Relaxed structures from a DFT study of C2 adsorbed on Ir(211)

They can include metastable forms and reference structures, such as a clean host or a free molecule. Learned potentials proposed many of the starting structures, and made any amorphous part.

A slab (C2Ir72), relaxed in rev-vdW-DF2 with the first 36 atoms held:
74
Lattice="10.5678 0 0 -2.1136 10.3543 0 0 0 22.5" pbc="T T F"
Ir 9.511 0.863 6
Ir 7.397 2.589 6
Ir 5.284 4.314 6
Ir 3.17 6.04 6
Ir 1.057 7.766 6
Ir -1.057 9.492 6
Ir 3.523 0 6.788
Ir 1.409 1.726 6.788
Ir -0.705 3.451 6.788
Ir 7.75 5.177 6.788
Ir 5.636 6.903 6.788
Ir 3.523 8.629 6.788
Ir 5.988 0.863 7.575
Ir 3.875 2.589 7.575
Ir 1.761 4.314 7.575
Ir -0.352 6.04 7.575
Ir 8.102 7.766 7.575
Ir 5.988 9.492 7.575
Ir 0 0 8.363
Ir 8.454 1.726 8.363
Ir 6.341 3.451 8.363
Ir 4.227 5.177 8.363
Ir 2.114 6.903 8.363
Ir 0 8.629 8.363
Ir 2.466 0.863 9.151
Ir 0.352 2.589 9.151
Ir 8.806 4.314 9.151
Ir 6.693 6.04 9.151
Ir 4.579 7.766 9.151
Ir 2.466 9.492 9.151
Ir 7.045 0 9.938
Ir 4.932 1.726 9.938
Ir 2.818 3.451 9.938
Ir 0.705 5.177 9.938
Ir -1.409 6.903 9.938
Ir 7.045 8.629 9.938
Ir 9.504 0.837 10.694
Ir 7.388 2.576 10.701
Ir 5.26 4.303 10.694
Ir 3.148 6.025 10.716
Ir 1.05 7.757 10.705
Ir -1.067 9.467 10.716
Ir 1.395 1.697 11.453
Ir 9.84 3.429 11.469
Ir 7.733 5.149 11.469
Ir 5.611 6.884 11.453
Ir 3.503 8.607 11.46
Ir 1.392 10.331 11.461
Ir 5.984 0.857 12.233
Ir 3.893 2.586 12.272
Ir 1.765 4.322 12.261
Ir -0.355 6.037 12.258
Ir 8.109 7.771 12.261
Ir 5.982 9.508 12.272
Ir 8.505 1.698 13.123
Ir 6.303 3.495 13.123
Ir 4.225 5.173 13.121
Ir 8.45 10.351 13.121
Ir 2.112 6.905 13.155
Ir 0.002 8.627 13.155
Ir 2.431 0.837 13.767
Ir 0.399 2.568 13.789
Ir 6.664 6.082 13.789
Ir 4.561 7.726 13.767
Ir 2.445 9.465 13.785
Ir 8.798 4.304 13.93
Ir 2.776 3.375 14.508
Ir 0.662 5.099 14.503
Ir 9.091 6.846 14.503
Ir 6.979 8.572 14.508
Ir 4.893 1.696 14.563
C 7.614 2.854 14.636
Ir 4.91 10.31 14.563
C 6.792 1.847 15.173

A slab (C2Ir72), relaxed in rev-vdW-DF2 with the first 36 atoms held:
74
Lattice="10.5678 0 0 -2.1136 10.3543 0 0 0 22.5" pbc="T T F"
Ir 9.511 0.863 6
Ir 7.397 2.589 6
Ir 5.284 4.314 6
Ir 3.17 6.04 6
Ir 1.057 7.766 6
Ir -1.057 9.492 6
Ir 3.523 0 6.788
Ir 1.409 1.726 6.788
Ir -0.705 3.451 6.788
Ir 7.75 5.177 6.788
Ir 5.636 6.903 6.788
Ir 3.523 8.629 6.788
Ir 5.988 0.863 7.575
Ir 3.875 2.589 7.575
Ir 1.761 4.314 7.575
Ir -0.352 6.04 7.575
Ir 8.102 7.766 7.575
Ir 5.988 9.492 7.575
Ir 0 0 8.363
Ir 8.454 1.726 8.363
Ir 6.341 3.451 8.363
Ir 4.227 5.177 8.363
Ir 2.114 6.903 8.363
Ir 0 8.629 8.363
Ir 2.466 0.863 9.151
Ir 0.352 2.589 9.151
Ir 8.806 4.314 9.151
Ir 6.693 6.04 9.151
Ir 4.579 7.766 9.151
Ir 2.466 9.492 9.151
Ir 7.045 0 9.938
Ir 4.932 1.726 9.938
Ir 2.818 3.451 9.938
Ir 0.705 5.177 9.938
Ir -1.409 6.903 9.938
Ir 7.045 8.629 9.938
Ir 9.505 0.845 10.702
Ir 7.389 2.562 10.7
Ir 5.259 4.301 10.7
Ir 3.154 6.031 10.702
Ir 1.047 7.754 10.716
Ir -1.067 9.48 10.715
Ir 1.39 1.703 11.47
Ir 9.833 3.434 11.486
Ir 7.735 5.159 11.454
Ir 5.624 6.87 11.486
Ir 3.504 8.605 11.47
Ir 1.386 10.326 11.461
Ir 5.984 0.851 12.258
Ir 3.864 2.582 12.257
Ir 1.766 4.33 12.254
Ir -0.361 6.047 12.251
Ir 8.11 7.759 12.251
Ir 6.003 9.499 12.254
Ir 6.342 3.454 12.995
Ir 8.487 1.685 13.105
Ir 4.181 5.201 13.105
Ir 2.104 6.902 13.143
Ir 8.455 10.345 13.143
Ir 0.004 8.634 13.166
Ir 2.483 0.853 13.794
Ir 0.348 2.573 13.788
Ir 4.565 7.758 13.789
Ir 2.453 9.506 13.795
Ir 8.806 4.282 13.914
Ir 6.662 6.033 13.914
Ir 2.741 3.402 14.506
Ir 0.653 5.099 14.501
Ir 9.146 6.887 14.515
Ir 6.98 8.562 14.501
Ir 4.898 10.269 14.506
Ir 4.946 1.744 14.606
C 6.984 4.238 14.892
C 6.12 3.182 15.107
